Relaxed surfaces of ThN (Fm-3m)

Miller indices refer to the conventional cell with roughly a = 5.1 Å. A slab's termination, or an adsorbate's site, needn't be the most stable one. Unless it was free, the lattice is the bulk crystal's, which may come from another functional.

A (100) slab (6 N and 6 Th atoms), relaxed in LDA:
12
Lattice="3.6052 0 0 0 3.6052 0 0 0 28.3662" pbc="T T F"
Th 0 0 7.905
N 1.803 1.803 7.906
N 0 0 10.279
Th 1.803 1.803 10.414
Th 0 0 12.903
N 1.803 1.803 12.971
N 0 0 15.395
Th 1.803 1.803 15.463
Th 0 0 17.952
N 1.803 1.803 18.088
N 0 0 20.46
Th 1.803 1.803 20.461

A (311) slab (10 N and 10 Th atoms), relaxed in LDA with the first 8 atoms held:
20
Lattice="3.6052 0 0 -1.8026 5.9785 0 0 0 30.2238" pbc="T T F"
N 1.803 4.891 12.422
Th 1.803 0.543 13.19
N 0 2.174 13.959
Th 1.803 3.804 14.728
N 0 5.435 15.496
Th 0 1.087 16.265
N 1.803 2.717 17.033
Th 0 4.348 17.802
N 0 1.454 8.31
Th 1.802 2.756 8.551
N 0 4.255 9.539
Th 0 0.009 10.045
N 1.802 1.688 10.72
Th 0 3.255 11.705
N 1.803 5.956 18.56
Th 1.803 1.662 19.286
N 0 3.296 20.18
Th 1.804 4.978 20.833
N 1.805 0.679 21.633
Th 0.001 2.103 22.212

A (210) slab (14 N and 14 Th atoms), relaxed in LDA:
28
Lattice="5.0985 0 0 -2.5492 5.7003 0 0 0 30.4407" pbc="T T F"
Th 0 0.085 7.892
N 2.549 0.156 8.146
N 0 2.002 9.005
Th 2.549 2.256 9.04
N 2.549 4.664 9.898
Th 0 4.497 10.1
N 2.549 1.121 11.134
Th 0 1.119 11.307
N 0 3.395 12.403
Th 2.549 3.416 12.377
Th 0 5.688 13.512
N 2.549 5.697 13.552
N 2.549 2.27 14.641
Th 0 2.287 14.658
N 0 4.57 15.799
Th 2.549 4.553 15.782
N 0 1.144 16.889
Th 2.549 1.152 16.929
N 2.549 3.445 18.038
Th 0 3.424 18.063
Th 0 0.021 19.134
N 2.549 0.019 19.306
Th 2.549 2.343 20.34
N 0 2.177 20.542
Th 0 4.584 21.401
N 2.549 4.838 21.435
N 2.549 0.984 22.294
Th 0 1.056 22.548

A (110) slab (18 N and 18 Th atoms), relaxed in LDA:
36
Lattice="5.0985 0 0 0 7.2103 0 0 0 31.8432" pbc="T T F"
Th 0 -0.001 7.96
N 2.549 7.209 8.219
N 0 1.508 9.567
N 0 5.702 9.571
Th 2.549 1.797 9.689
Th 2.549 5.408 9.686
N 2.549 7.205 11.262
Th 0 3.603 11.432
N 2.549 3.606 11.371
Th 0 0.001 11.519
N 0 1.827 13.239
Th 2.549 1.816 13.221
N 0 5.381 13.24
Th 2.549 5.393 13.22
Th 0 0.002 15.024
N 2.549 0 15.032
Th 0 3.603 15.015
N 2.549 3.604 15.022
N 0 1.803 16.811
Th 2.549 1.801 16.82
N 0 5.408 16.821
Th 2.549 5.41 16.829
Th 0 3.62 18.623
N 2.549 3.632 18.603
Th 0 7.197 18.622
N 2.549 7.185 18.604
Th 2.549 1.802 20.324
Th 2.549 5.409 20.411
N 0 5.407 20.472
N 0 1.808 20.581
Th 0 0.006 22.154
Th 0 3.605 22.157
N 2.549 0.294 22.276
N 2.549 3.311 22.273
N 0 1.804 23.624
Th 2.549 1.803 23.883
